Relaxed structures from a DFT study of the 180° domain wall on (11-20) in wurtzite Al0.750Mg0.125Hf0.125N

They can include metastable forms and reference structures, such as a clean host or a free molecule. Learned potentials proposed many of the starting structures, and made any amorphous part.

The alloy with the wall at one place (90 Al, 15 Hf, 15 Mg and 120 N atoms), relaxed in r2SCAN+rVV10:
240
Lattice="10.0318 0 -0.0083 0 11.0964 -0.0082 -0.0201 2.7555 24.099" pbc="T T T"
N 7.776 3.022 0.831
Al 9.762 3.067 0.823
Al 7.317 4.849 0.814
N 0.286 4.864 0.815
N 2.773 8.619 0.839
N 7.991 8.552 0.788
N 5.333 10.267 0.818
Al 2.205 10.429 0.802
N 0.278 10.452 0.849
Mg 7.448 10.454 0.783
N 2.711 3.079 0.879
Hf 4.779 3.116 0.9
Al 2.186 4.896 0.89
N 5.38 5.052 0.884
Al 4.693 8.562 0.915
Al 9.875 8.608 0.87
N 7.939 5.754 2.294
Al 9.814 5.849 2.345
N 0.398 7.589 2.315
N 2.762 0.311 2.358
N 0.267 2.142 2.401
Al 2.148 2.11 2.423
Al 7.366 2.067 2.447
Al 4.676 5.891 2.401
Al 2.252 7.698 2.427
Mg 7.25 7.721 2.424
Hf 4.825 11.283 2.42
Al 9.741 11.369 2.439
N 7.842 0.305 2.545
N 2.781 5.795 2.453
N 5.183 7.651 2.463
N 5.447 2.137 2.581
N 5.332 4.813 3.89
N 2.834 8.696 3.932
N 2.782 3.037 3.987
Al 9.815 2.984 4.032
N 0.193 4.882 4.032
Al 2.145 4.851 3.995
Hf 7.425 4.882 4.003
Al 4.716 8.606 4
Mg 9.81 8.606 4.014
Al 2.207 10.485 4.023
N 0.353 10.603 4.022
N 7.909 2.924 4.054
Al 4.692 3.003 4.075
N 7.784 8.66 4.092
Al 7.325 10.425 4.085
N 5.377 10.384 4.172
N 2.882 11.458 5.493
N 0.338 2.134 5.618
Al 2.237 2.105 5.616
Al 7.26 2.084 5.647
N 5.34 2.158 5.62
N 2.745 5.629 5.595
Hf 4.754 5.752 5.63
Mg 2.182 7.682 5.616
N 5.382 7.694 5.561
Al 7.361 7.752 5.573
Al 4.733 11.438 5.622
N 7.851 11.42 5.621
Al 9.772 11.383 5.6
Al 9.788 5.831 5.7
N 7.8 5.869 5.782
N 0.181 7.589 5.755
N 2.829 3.009 7.232
Al 4.736 2.967 7.25
N 7.86 2.991 7.208
Al 9.779 2.969 7.217
N 5.417 4.732 7.228
N 0.267 4.821 7.245
Al 2.168 4.807 7.199
Al 9.77 8.641 7.162
N 7.749 8.719 7.151
N 0.168 10.441 7.19
Mg 2.222 10.502 7.219
Al 7.314 10.588 7.198
N 5.379 10.663 7.215
Al 7.299 4.776 7.287
Hf 4.818 8.69 7.277
N 2.852 8.547 7.355
N 0.363 2.035 8.711
N 2.683 5.842 8.707
Al 2.229 2.024 8.809
N 5.341 2.123 8.815
Al 7.258 2.12 8.822
Al 9.795 5.749 8.823
N 0.154 7.667 8.834
Al 2.146 7.671 8.811
Hf 7.448 7.658 8.828
N 7.852 11.418 8.789
Al 9.774 11.363 8.771
N 7.856 5.636 8.888
Mg 4.764 5.759 8.856
N 2.884 11.393 8.938
Al 4.739 11.413 8.865
N 5.422 7.683 8.963
N 5.391 10.335 10.264
N 2.843 2.884 10.44
Mg 9.759 2.948 10.439
Al 4.771 2.975 10.406
N 7.713 3.024 10.399
Hf 2.304 4.855 10.439
N 2.762 8.553 10.432
Al 4.685 8.63 10.442
Al 9.865 8.676 10.439
N 0.344 10.462 10.375
Al 2.245 10.472 10.443
Al 7.253 10.566 10.359
Al 7.178 4.764 10.481
N 0.301 4.972 10.452
N 7.958 8.772 10.45
N 5.249 4.822 10.592
N 7.855 11.459 11.844
N 5.336 2.096 11.917
Al 7.261 2.079 11.928
Al 2.244 1.958 12.04
N 7.85 5.682 12.044
Al 9.807 5.804 12.019
Al 4.711 5.888 12.023
N 0.225 7.644 12.013
Al 2.2 7.699 12.027
N 5.282 7.684 12.013
N 2.741 11.278 12.048
Mg 4.815 11.261 11.983
Al 9.789 11.351 12
N 2.784 5.92 12.123
Hf 7.367 7.665 12.052
N 0.372 2.031 12.153
N 9.879 10.33 13.549
Mg 7.842 10.533 13.635
Al 0.464 3.027 13.709
Hf 5.236 3.044 13.654
N 7.336 3.024 13.66
N 2.503 3.069 13.684
Al 8.009 4.743 13.7
Al 2.864 4.932 13.748
N 9.928 4.855 13.669
N 4.795 5.041 13.673
Al 0.425 8.634 13.685
N 2.367 8.56 13.674
Al 5.289 8.598 13.746
Al 2.89 10.414 13.702
N 7.219 8.59 13.801
N 4.818 10.34 13.814
Al 5.387 5.778 15.244
N 9.879 7.566 15.153
Mg 0.383 11.38 15.206
N 2.44 11.379 15.239
Al 2.865 2.067 15.316
Al 7.956 2.168 15.268
N 9.818 2.287 15.269
N 7.307 5.592 15.276
Al 0.437 5.774 15.271
N 2.322 5.821 15.299
N 4.875 7.59 15.288
Al 2.902 7.673 15.267
Al 5.35 11.336 15.274
N 7.238 11.546 15.287
N 4.78 2.033 15.379
Hf 7.886 7.562 15.363
N 4.767 4.756 16.698
N 2.511 8.68 16.745
Al 2.911 10.487 16.819
Al 0.389 3.042 16.873
N 2.289 3.026 16.85
Al 5.415 2.966 16.866
N 7.325 3.031 16.902
Al 2.828 4.822 16.85
Al 7.985 4.794 16.904
N 9.863 4.903 16.874
Mg 0.478 8.62 16.904
Al 5.228 8.603 16.862
N 4.931 10.462 16.909
Hf 7.798 10.487 16.915
N 9.76 10.517 16.982
N 7.232 8.478 17.07
N 2.295 11.46 18.321
Hf 5.341 5.726 18.412
N 4.823 7.654 18.404
Al 2.866 2.133 18.451
N 4.805 2.159 18.451
Al 7.932 2.18 18.508
N 9.826 2.155 18.475
N 2.329 5.625 18.459
Al 0.433 5.764 18.511
N 7.423 5.772 18.483
Mg 2.726 7.64 18.47
Al 0.427 11.419 18.451
Al 5.362 11.461 18.451
Al 8.029 7.612 18.587
N 9.892 7.571 18.608
N 7.286 11.488 18.625
Al 5.395 3.047 20.037
N 7.322 3.087 20.046
N 4.727 4.788 20.047
Mg 2.732 10.459 20.031
N 4.826 10.53 19.963
Al 0.401 3.024 20.071
N 2.28 3 20.07
Al 2.827 4.828 20.089
N 9.881 4.847 20.093
Al 7.985 4.866 20.112
Al 0.459 8.553 20.137
Hf 5.322 8.593 20.1
N 7.431 8.619 20.136
Al 8.015 10.493 20.072
N 9.926 10.462 20.09
N 2.313 8.51 20.238
N 4.701 13.327 21.549
N 7.462 5.809 21.636
N 7.325 11.474 21.568
N 9.869 13.187 21.645
Al 7.961 13.303 21.631
Al 0.39 5.791 21.696
N 2.296 5.773 21.698
Mg 5.405 5.761 21.715
Al 2.845 7.62 21.75
Al 7.993 7.574 21.688
N 9.873 7.642 21.718
Al 0.509 11.394 21.677
Hf 5.236 11.437 21.705
Al 2.82 13.275 21.697
N 4.739 7.707 21.811
N 2.4 11.44 21.826
N 7.477 3.105 23.132
Mg 5.429 3.051 23.247
Al 7.945 4.854 23.197
N 7.308 8.411 23.233
Hf 7.953 10.364 23.209
N 10.008 10.392 23.217
Al 0.291 3.049 23.27
N 2.238 3.055 23.271
Al 2.807 4.831 23.257
N 4.699 4.873 23.334
N 9.872 4.894 23.274
Al 0.443 8.546 23.258
N 2.336 8.553 23.347
Al 5.371 8.569 23.309
Al 2.802 10.386 23.325
N 4.815 10.335 23.394

The alloy with the wall at one place (90 Al, 15 Hf, 15 Mg and 120 N atoms), relaxed in r2SCAN+rVV10:
240
Lattice="10.0318 0 -0.0077 0 11.0964 -0.0045 -0.0188 2.7634 24.0948" pbc="T T T"
N 0.384 10.326 0.728
N 7.675 3.025 0.822
Al 9.735 3.029 0.849
N 2.818 3.076 0.823
Hf 4.903 3.06 0.817
Al 7.319 4.835 0.837
N 0.248 4.853 0.804
N 5.387 5.061 0.848
N 2.815 8.576 0.838
Al 9.895 8.6 0.84
Al 2.274 10.414 0.819
Mg 7.312 10.548 0.802
Al 2.165 4.858 0.91
N 7.937 8.602 0.91
Al 4.712 8.652 0.88
N 5.235 10.371 0.949
N 0.332 7.538 2.299
N 2.761 0.315 2.391
Mg 9.895 0.322 2.374
N 7.861 0.415 2.45
Al 2.201 2.14 2.424
N 0.352 2.323 2.433
N 7.921 5.634 2.428
Al 9.832 5.749 2.415
Al 4.666 5.82 2.386
N 5.227 7.637 2.44
Al 2.216 7.658 2.397
Al 4.679 11.311 2.406
N 5.35 2.006 2.53
Al 7.286 2.125 2.47
N 2.785 5.784 2.452
Hf 7.293 7.582 2.485
N 5.386 4.775 3.823
N 2.764 8.657 3.917
N 2.826 3.047 4.004
Al 4.718 2.977 4.009
Al 9.788 3.045 4.034
Al 2.187 4.839 4.036
Al 7.312 4.789 4.014
Al 4.631 8.654 3.971
N 5.265 10.449 4.032
Al 2.177 10.504 4.018
Hf 7.365 10.503 4.045
N 7.864 3.023 4.051
N 0.291 4.899 4.062
N 7.853 8.526 4.132
Mg 9.95 8.574 4.064
N 0.316 10.539 4.156
Hf 4.81 5.75 5.544
N 5.43 7.707 5.464
N 2.852 11.462 5.521
Al 4.696 11.462 5.545
Al 2.241 2.136 5.612
N 0.337 2.168 5.645
N 5.338 2.165 5.595
N 2.799 5.646 5.624
N 7.76 5.759 5.605
Al 7.257 2.198 5.654
Al 9.741 5.788 5.663
Mg 2.149 7.644 5.655
Al 7.429 7.628 5.689
Al 9.823 11.423 5.659
N 7.881 11.518 5.732
N 0.11 7.566 5.812
N 5.416 10.591 7.1
N 2.819 3.029 7.234
Al 4.727 3.051 7.184
N 7.873 3.088 7.184
Al 9.768 3.051 7.207
N 5.409 4.8 7.191
N 0.277 4.86 7.244
Al 7.296 4.869 7.241
Hf 4.857 8.611 7.225
Mg 2.171 10.455 7.189
Al 7.371 10.521 7.22
Al 2.186 4.855 7.255
N 7.718 8.62 7.3
Al 9.711 8.593 7.265
N 0.113 10.44 7.258
N 2.887 8.535 7.355
N 5.422 2.214 8.694
N 0.286 2.132 8.794
Al 2.174 2.175 8.845
Al 7.309 2.251 8.78
N 2.667 5.801 8.823
N 7.855 5.827 8.788
Al 9.782 5.818 8.817
Al 2.179 7.622 8.826
N 0.279 7.662 8.844
Al 9.762 11.427 8.774
N 7.805 11.504 8.76
Mg 4.711 5.792 8.853
Al 7.277 7.61 8.888
Hf 4.762 11.446 8.857
N 2.74 11.456 8.948
N 5.403 7.738 8.972
N 7.919 3.134 10.278
N 2.647 3.08 10.405
Mg 4.729 3.081 10.382
Al 9.818 3.076 10.395
N 0.263 4.924 10.428
Al 2.183 4.872 10.378
Al 7.345 4.864 10.361
Al 9.853 8.539 10.412
N 2.687 8.619 10.395
Al 4.625 8.634 10.402
N 0.109 10.44 10.396
Al 2.115 10.43 10.399
N 5.444 4.91 10.471
N 7.927 8.399 10.451
N 5.357 10.342 10.483
Hf 7.497 10.411 10.475
Al 2.747 2.063 12.001
N 2.293 11.315 12.026
N 4.683 1.921 12.052
N -0.002 2.139 12.055
Mg 7.941 2.179 12.077
Al 0.421 5.816 12.085
N 2.382 5.84 12.066
N 7.493 5.793 12.12
Hf 5.408 5.923 12.12
Al 8.062 7.579 12.106
N 9.967 7.628 12.101
Al 2.79 7.696 12.076
N 4.714 7.83 12.059
Al 5.389 11.331 12.129
Al 0.374 11.39 12.125
N 7.25 11.432 12.116
N 7.246 8.467 13.547
N 9.892 10.348 13.533
N 2.387 3.064 13.622
Al 0.465 8.644 13.631
Al 5.362 8.653 13.592
Al 2.869 10.489 13.645
Al 0.438 3.032 13.654
Hf 5.287 2.974 13.659
Al 8.013 4.835 13.692
Al 2.805 4.895 13.66
N 9.906 4.905 13.658
N 2.354 8.601 13.667
N 4.834 10.438 13.689
Mg 7.913 10.472 13.704
N 7.304 3.124 13.776
N 4.712 4.929 13.779
N 4.843 7.585 15.118
N 2.371 11.461 15.105
N 9.785 2.278 15.225
N 2.318 5.813 15.242
Al 2.844 7.619 15.202
N 9.936 7.659 15.248
Mg 0.352 11.392 15.217
Al 2.825 2.117 15.264
Al 7.932 2.157 15.306
N 7.299 5.712 15.277
Al 0.435 5.782 15.273
Al 5.373 5.765 15.311
Hf 7.899 7.662 15.266
Al 5.41 11.381 15.259
N 4.791 2.084 15.411
N 7.308 11.451 15.396
N 2.239 3.148 16.709
Al 0.375 3.079 16.8
Al 2.866 4.883 16.844
N 9.819 4.937 16.834
N 2.373 8.408 16.837
Mg 2.714 10.455 16.78
N 4.802 10.476 16.769
Al 5.422 3.114 16.886
N 7.332 3.092 16.881
N 4.801 4.915 16.864
Al 7.93 4.865 16.897
Hf 5.229 8.542 16.89
Al 0.463 8.564 16.912
Al 7.977 10.529 16.866
N 7.326 8.649 17.007
N 9.863 10.349 17.005
Al 7.937 2.204 18.434
N 7.295 5.812 18.44
Al 2.821 7.554 18.45
N 7.275 11.476 18.375
N 9.862 13.198 18.409
Mg 2.763 2.251 18.454
N 4.854 2.359 18.461
Al 0.383 5.747 18.466
N 2.292 5.737 18.483
Al 5.376 5.739 18.493
N 4.705 7.488 18.511
Al 7.969 7.579 18.518
N 9.869 7.611 18.461
Al 0.514 11.389 18.456
Hf 5.132 11.483 18.483
N 2.4 11.346 18.578
N 9.755 4.807 19.919
Al 0.371 3.047 20.044
N 7.322 3.058 20.016
Al 7.907 4.867 20.029
Al 0.37 8.573 20.047
N 2.279 8.593 19.973
Hf 7.902 10.442 20.001
Al 5.399 3.084 20.092
Al 2.886 4.826 20.084
N 4.829 4.898 20.09
Mg 5.387 8.479 20.137
N 7.463 8.46 20.099
Al 2.847 10.433 20.102
N 9.942 10.465 20.074
N 2.221 3.109 20.193
N 4.777 10.415 20.186
N 4.722 13.145 21.495
N 7.224 11.511 21.593
Al 2.862 13.225 21.64
N 9.829 13.182 21.621
Al 7.921 13.333 21.622
Mg 0.298 5.704 21.678
N 2.355 5.694 21.684
Al 5.445 5.766 21.668
N 7.377 5.787 21.651
Hf 2.797 7.627 21.729
Al 8.017 7.559 21.676
N 9.914 7.762 21.679
N 2.326 11.325 21.731
Al 0.445 11.405 21.686
Al 5.284 11.42 21.673
N 4.827 7.565 21.851
N 7.357 3.071 23.11
Mg 5.306 2.946 23.223
Al 2.865 4.783 23.227
Al 7.914 4.784 23.232
N 4.785 4.891 23.162
N 7.36 8.458 23.244
N 9.843 10.427 23.207
Hf 7.795 10.45 23.246
Al 0.358 3.004 23.259
N 2.336 3.006 23.252
Al 0.347 8.612 23.288
Al 5.409 8.608 23.26
Al 2.896 10.447 23.303
N 4.923 10.439 23.287
N 9.799 4.774 23.395
N 2.282 8.67 23.428

The alloy with the wall at one place (90 Al, 15 Hf, 15 Mg and 120 N atoms), relaxed in r2SCAN+rVV10:
240
Lattice="10.0318 0 0 0 11.0964 0 -0.0374 2.7535 24.0959" pbc="T T T"
N 0.385 10.326 0.728
N 7.678 3.026 0.82
N 2.82 3.076 0.822
Hf 4.905 3.061 0.813
Al 7.322 4.836 0.835
N 0.25 4.853 0.803
N 5.39 5.062 0.846
N 2.817 8.577 0.839
Al 9.896 8.6 0.848
Al 2.275 10.414 0.819
Mg 7.314 10.549 0.8
Al 9.737 3.029 0.856
Al 2.167 4.859 0.91
N 7.939 8.602 0.91
Al 4.714 8.652 0.879
N 5.237 10.37 0.944
N 0.333 7.539 2.3
N 2.762 0.315 2.392
Mg 9.899 0.321 2.383
N 7.866 0.415 2.447
Al 2.204 2.14 2.422
N 0.355 2.323 2.432
N 7.924 5.634 2.426
Al 4.669 5.821 2.383
Al 9.835 5.75 2.422
N 5.23 7.637 2.438
Al 2.217 7.659 2.398
Al 4.681 11.311 2.404
N 5.354 2.006 2.523
Al 7.29 2.126 2.467
N 2.787 5.785 2.452
Hf 7.296 7.583 2.484
N 5.391 4.774 3.817
N 2.766 8.656 3.92
N 2.831 3.047 4.002
Al 4.723 2.976 4.001
N 7.869 3.023 4.049
Al 9.792 3.046 4.042
Al 2.192 4.841 4.037
Al 7.316 4.789 4.013
Al 4.633 8.654 3.969
N 5.267 10.449 4.021
Al 2.18 10.503 4.022
Hf 7.367 10.505 4.043
N 0.295 4.901 4.06
N 7.853 8.528 4.132
Mg 9.951 8.574 4.076
N 0.32 10.537 4.159
Hf 4.82 5.748 5.539
N 5.426 7.707 5.464
N 2.853 11.46 5.528
Al 4.698 11.46 5.532
Al 2.245 2.135 5.607
N 0.345 2.17 5.645
N 5.343 2.164 5.584
N 2.809 5.646 5.627
N 7.761 5.757 5.605
Al 7.265 2.198 5.652
Al 9.74 5.79 5.667
Mg 2.146 7.643 5.658
Al 7.433 7.628 5.688
Al 9.833 11.426 5.668
N 7.893 11.519 5.729
N 0.111 7.567 5.82
N 5.433 10.563 7.059
N 2.821 3.036 7.229
Al 4.722 3.057 7.166
N 7.894 3.088 7.182
Al 9.783 3.05 7.221
N 5.424 4.795 7.185
N 0.285 4.858 7.23
Hf 4.825 8.604 7.22
Mg 2.184 10.467 7.225
Al 7.375 10.505 7.202
Al 2.182 4.854 7.258
Al 7.311 4.867 7.255
N 7.739 8.62 7.294
Al 9.718 8.6 7.286
N 0.122 10.451 7.271
N 2.857 8.538 7.367
N 5.408 2.231 8.65
N 0.297 2.121 8.793
Al 2.225 2.144 8.819
Al 7.312 2.256 8.758
N 2.607 5.798 8.83
Mg 4.715 5.777 8.815
N 7.893 5.825 8.778
Al 9.858 5.847 8.798
Al 2.179 7.618 8.832
Al 7.297 7.577 8.839
Al 9.773 11.437 8.783
Hf 4.869 11.45 8.819
N 7.735 11.489 8.755
N 0.238 7.695 8.867
N 5.396 7.673 8.898
N 2.842 11.468 8.942
N 7.497 3.134 10.347
Al 8.028 4.852 10.43
N 9.882 10.465 10.447
Al 0.373 3.06 10.493
N 2.308 3.069 10.465
Mg 5.416 3.069 10.477
Al 2.801 4.878 10.478
N 9.937 4.91 10.476
N 7.348 8.415 10.537
Al 0.397 8.627 10.498
N 2.309 8.609 10.49
Al 5.411 8.551 10.52
Al 2.888 10.397 10.517
Hf 7.808 10.423 10.514
N 4.685 4.897 10.594
N 4.915 10.332 10.569
N 4.696 1.951 12.036
Al 2.802 2.079 12.006
Mg 7.981 2.165 12.041
Al 0.417 5.82 12.048
N 2.353 11.317 12.033
N 0.008 2.107 12.076
N 7.477 5.759 12.066
N 2.322 5.855 12.084
Hf 5.398 5.87 12.093
Al 8.019 7.594 12.066
N 9.894 7.649 12.062
Al 2.827 7.701 12.056
N 4.723 7.797 12.06
Al 5.354 11.32 12.13
Al 0.449 11.361 12.083
N 7.188 11.412 12.072
N 9.904 10.349 13.512
N 2.4 3.067 13.629
N 7.241 8.458 13.557
Al 0.451 8.633 13.615
Al 5.356 8.639 13.616
Al 0.442 3.027 13.665
Hf 5.281 2.982 13.673
Al 8.007 4.825 13.677
Al 2.791 4.906 13.67
N 9.9 4.906 13.653
N 2.352 8.589 13.662
N 4.832 10.43 13.713
Al 2.872 10.477 13.677
Mg 7.909 10.478 13.682
N 7.302 3.109 13.765
N 4.708 4.948 13.786
N 4.831 7.586 15.134
N 2.362 11.462 15.118
N 9.785 2.278 15.238
Al 2.834 7.618 15.207
N 9.935 7.659 15.247
Mg 0.343 11.388 15.205
Al 2.824 2.116 15.273
Al 7.931 2.157 15.303
N 7.296 5.706 15.265
Al 0.427 5.779 15.266
N 2.309 5.813 15.252
Al 5.371 5.772 15.315
Hf 7.898 7.657 15.266
Al 5.416 11.377 15.267
N 4.79 2.08 15.416
N 7.316 11.448 15.388
N 2.237 3.148 16.714
Al 0.373 3.079 16.803
Al 2.864 4.883 16.848
N 9.815 4.938 16.839
N 2.368 8.41 16.84
Mg 2.71 10.456 16.789
N 4.801 10.479 16.778
Al 5.421 3.115 16.89
N 7.33 3.091 16.879
N 4.799 4.915 16.866
Al 7.927 4.864 16.891
Hf 5.229 8.545 16.898
Al 0.461 8.564 16.909
Al 7.978 10.527 16.862
N 7.325 8.649 17.008
N 9.862 10.349 17.01
Al 7.936 2.204 18.433
N 7.294 5.811 18.436
N 7.276 11.477 18.372
N 9.86 13.199 18.423
Mg 2.761 2.25 18.458
N 4.852 2.361 18.464
Al 0.381 5.747 18.464
N 2.289 5.738 18.485
Al 5.374 5.739 18.493
N 4.702 7.488 18.515
Al 2.817 7.555 18.451
Al 7.968 7.579 18.516
N 9.867 7.612 18.466
Al 0.511 11.39 18.455
Hf 5.134 11.486 18.488
N 2.396 11.348 18.583
N 9.754 4.808 19.925
Al 0.37 3.048 20.045
N 7.322 3.058 20.015
Al 7.906 4.868 20.026
Al 0.369 8.573 20.046
N 2.278 8.594 19.975
Hf 7.901 10.442 19.999
Al 5.399 3.085 20.093
Al 2.886 4.827 20.085
N 4.829 4.899 20.091
Mg 5.386 8.479 20.139
N 7.462 8.46 20.099
Al 2.846 10.433 20.104
N 9.94 10.465 20.082
N 2.221 3.11 20.195
N 4.777 10.414 20.188
N 4.722 13.145 21.494
N 7.377 5.788 21.65
N 7.224 11.511 21.592
Al 2.862 13.225 21.641
N 9.829 13.182 21.629
Al 7.921 13.333 21.621
Mg 0.298 5.705 21.676
N 2.355 5.695 21.684
Al 5.446 5.767 21.667
Hf 2.797 7.628 21.729
Al 8.017 7.559 21.675
N 9.914 7.762 21.686
N 2.326 11.325 21.733
Al 0.445 11.406 21.685
Al 5.284 11.42 21.674
N 4.827 7.565 21.851
N 7.358 3.072 23.108
Mg 5.308 2.947 23.22
Al 2.865 4.783 23.226
Al 7.916 4.785 23.23
N 4.785 4.891 23.16
N 7.362 8.459 23.243
N 9.845 10.428 23.215
Hf 7.797 10.451 23.245
Al 0.358 3.004 23.259
N 2.336 3.006 23.253
Al 0.348 8.613 23.287
Al 5.411 8.609 23.258
Al 2.896 10.448 23.303
N 4.923 10.439 23.286
N 9.801 4.774 23.402
N 2.283 8.671 23.428

The alloy with the wall at one place (90 Al, 15 Hf, 15 Mg and 120 N atoms), relaxed in r2SCAN+rVV10:
240
Lattice="10.0318 0 0 0 11.0964 0 -0.0374 2.7535 24.0959" pbc="T T T"
N 0.391 10.326 0.733
N 7.683 3.025 0.826
N 2.825 3.076 0.828
Hf 4.91 3.061 0.82
Al 7.327 4.835 0.84
N 0.256 4.853 0.809
N 2.823 8.577 0.843
Al 2.281 10.414 0.824
Mg 7.32 10.548 0.806
Al 9.743 3.03 0.861
Al 2.173 4.858 0.915
N 5.395 5.062 0.851
N 7.945 8.602 0.914
Al 9.902 8.6 0.853
Al 4.72 8.652 0.884
N 5.243 10.371 0.953
N 0.34 7.538 2.304
N 2.768 0.316 2.396
Mg 9.903 0.322 2.387
Al 2.208 2.14 2.428
N 0.359 2.323 2.438
N 7.929 5.634 2.431
Al 4.674 5.821 2.388
Al 9.84 5.75 2.427
N 5.235 7.638 2.443
Al 2.223 7.659 2.403
Al 4.687 11.312 2.413
N 7.869 0.415 2.453
N 5.358 2.006 2.532
Al 7.294 2.126 2.473
N 2.792 5.785 2.457
Hf 7.301 7.583 2.488
N 5.394 4.775 3.823
N 2.772 8.658 3.924
N 2.833 3.048 4.008
Al 4.724 2.978 4.009
Al 9.795 3.045 4.046
Al 2.194 4.84 4.041
Al 7.32 4.79 4.016
Al 4.639 8.655 3.974
N 5.273 10.45 4.033
Al 2.184 10.505 4.024
Hf 7.374 10.503 4.048
N 7.871 3.024 4.053
N 0.298 4.899 4.066
N 7.862 8.527 4.135
Mg 9.959 8.574 4.078
N 0.324 10.539 4.162
Hf 4.817 5.753 5.541
N 5.439 7.709 5.466
N 2.859 11.463 5.528
Al 4.704 11.463 5.544
Al 2.247 2.137 5.616
N 5.344 2.166 5.594
N 2.806 5.647 5.631
N 7.77 5.759 5.606
N 0.345 2.169 5.65
Al 7.263 2.2 5.654
Al 9.75 5.788 5.674
Mg 2.157 7.646 5.664
Al 7.44 7.628 5.69
Al 9.83 11.424 5.672
N 7.889 11.521 5.734
N 0.12 7.565 5.82
N 5.43 10.59 7.096
N 2.822 3.034 7.239
Al 9.774 3.047 7.222
Al 4.732 3.055 7.179
N 7.879 3.088 7.186
N 5.419 4.801 7.184
N 0.282 4.858 7.249
Al 7.307 4.871 7.244
Hf 4.861 8.616 7.224
Mg 2.172 10.457 7.199
Al 7.388 10.519 7.219
Al 2.19 4.858 7.263
N 7.733 8.621 7.296
Al 9.727 8.593 7.283
N 0.117 10.442 7.263
N 2.891 8.539 7.369
N 5.423 2.218 8.685
N 0.285 2.128 8.805
Al 2.176 2.178 8.846
Al 7.316 2.248 8.776
N 2.664 5.798 8.84
Mg 4.727 5.786 8.84
N 7.864 5.832 8.786
Al 9.789 5.826 8.82
Al 2.194 7.628 8.845
Al 9.783 11.406 8.809
Hf 4.76 11.456 8.837
N 7.814 11.487 8.77
Al 7.298 7.615 8.874
N 0.288 7.673 8.863
N 2.749 11.463 8.948
N 5.42 7.754 8.968
N 7.921 3.145 10.276
N 2.649 3.081 10.42
Mg 4.709 3.063 10.401
Al 9.782 3.061 10.413
N 0.247 4.924 10.447
Al 2.143 4.88 10.405
Al 7.328 4.889 10.383
N 2.77 8.593 10.446
Al 4.665 8.612 10.445
N 0.237 10.421 10.396
Al 2.159 10.442 10.45
N 5.477 4.898 10.465
N 7.943 8.414 10.462
Al 9.829 8.541 10.458
N 5.292 10.392 10.537
Hf 7.373 10.403 10.459
Mg 7.374 2.169 11.95
N 5.233 1.955 11.99
N 0.284 2.123 12.009
Al 2.219 2.096 11.967
N 2.746 5.822 11.997
Al 9.75 5.835 12.008
Hf 4.825 5.875 12.017
N 0.313 7.618 12.028
Al 2.212 7.646 11.999
Al 7.293 7.62 12.009
N 5.349 7.825 11.978
N 2.744 11.348 11.993
N 7.951 11.397 11.984
Al 9.828 11.372 12.042
N 7.774 5.805 12.064
Al 4.657 11.341 12.063
N 2.393 3.053 13.637
N 7.295 8.538 13.632
Al 5.385 8.683 13.639
N 10.007 10.351 13.562
Al 0.399 3.049 13.685
Hf 5.281 2.97 13.693
Al 7.96 4.827 13.712
Al 2.78 4.872 13.697
N 9.884 4.897 13.672
Al 0.463 8.63 13.653
N 2.392 8.564 13.653
N 4.817 10.438 13.707
Al 2.785 10.451 13.694
Mg 7.952 10.469 13.729
N 7.307 3.116 13.796
N 4.724 4.928 13.816
N 4.839 7.585 15.12
N 2.368 11.457 15.142
N 9.782 2.275 15.246
N 2.309 5.809 15.245
Al 2.858 7.61 15.196
Mg 0.364 11.4 15.236
Al 2.83 2.105 15.285
Al 7.929 2.156 15.31
N 7.295 5.713 15.284
Al 0.429 5.776 15.267
Al 5.383 5.772 15.314
Hf 7.925 7.656 15.283
N 9.959 7.652 15.257
Al 5.411 11.371 15.255
N 4.785 2.059 15.439
N 7.314 11.451 15.393
N 2.239 3.149 16.717
Al 0.376 3.08 16.811
N 9.819 4.938 16.844
N 2.382 8.4 16.836
Mg 2.728 10.445 16.8
N 4.816 10.464 16.777
Al 5.422 3.111 16.896
N 7.332 3.09 16.889
Al 2.871 4.881 16.852
N 4.804 4.917 16.87
Al 7.93 4.862 16.902
Hf 5.242 8.534 16.896
Al 0.476 8.562 16.918
Al 7.981 10.527 16.868
N 7.338 8.648 17.018
N 9.865 10.345 17.022
Al 7.94 2.204 18.44
N 7.301 5.811 18.445
N 7.282 11.477 18.376
N 9.866 13.197 18.428
Mg 2.768 2.248 18.462
N 4.857 2.358 18.473
Al 0.388 5.746 18.47
N 2.296 5.736 18.488
Al 5.381 5.737 18.499
N 4.711 7.487 18.519
Al 2.828 7.552 18.453
Al 7.977 7.578 18.525
N 9.877 7.61 18.473
Al 0.518 11.387 18.462
Hf 5.142 11.483 18.485
N 2.404 11.345 18.587
N 9.761 4.807 19.931
N 7.328 3.058 20.023
Al 7.913 4.867 20.033
N 2.287 8.593 19.977
Hf 7.908 10.442 20.003
Al 0.377 3.047 20.05
Al 5.404 3.083 20.1
Al 2.893 4.825 20.089
N 4.835 4.898 20.097
Mg 5.394 8.479 20.142
N 7.47 8.46 20.106
Al 0.377 8.572 20.052
Al 2.855 10.433 20.108
N 9.947 10.465 20.089
N 2.227 3.108 20.2
N 4.786 10.416 20.19
N 4.729 13.145 21.503
N 7.231 11.51 21.597
Al 2.869 13.225 21.647
N 9.836 13.181 21.635
Al 7.928 13.333 21.627
Mg 0.305 5.704 21.682
N 2.362 5.695 21.689
Al 5.452 5.767 21.673
N 7.384 5.787 21.656
Hf 2.804 7.627 21.733
Al 8.025 7.558 21.681
N 9.922 7.762 21.691
N 2.333 11.324 21.737
Al 0.452 11.405 21.69
Al 5.291 11.42 21.677
N 4.834 7.566 21.855
N 7.365 3.071 23.115
Mg 5.314 2.947 23.228
Al 2.871 4.783 23.231
Al 7.922 4.784 23.236
N 4.792 4.891 23.166
N 7.368 8.458 23.249
N 9.852 10.427 23.221
Hf 7.804 10.451 23.249
Al 0.365 3.004 23.264
N 2.342 3.006 23.258
Al 0.355 8.612 23.292
Al 5.417 8.609 23.263
Al 2.903 10.447 23.308
N 4.929 10.439 23.291
N 9.807 4.774 23.407
N 2.29 8.67 23.433
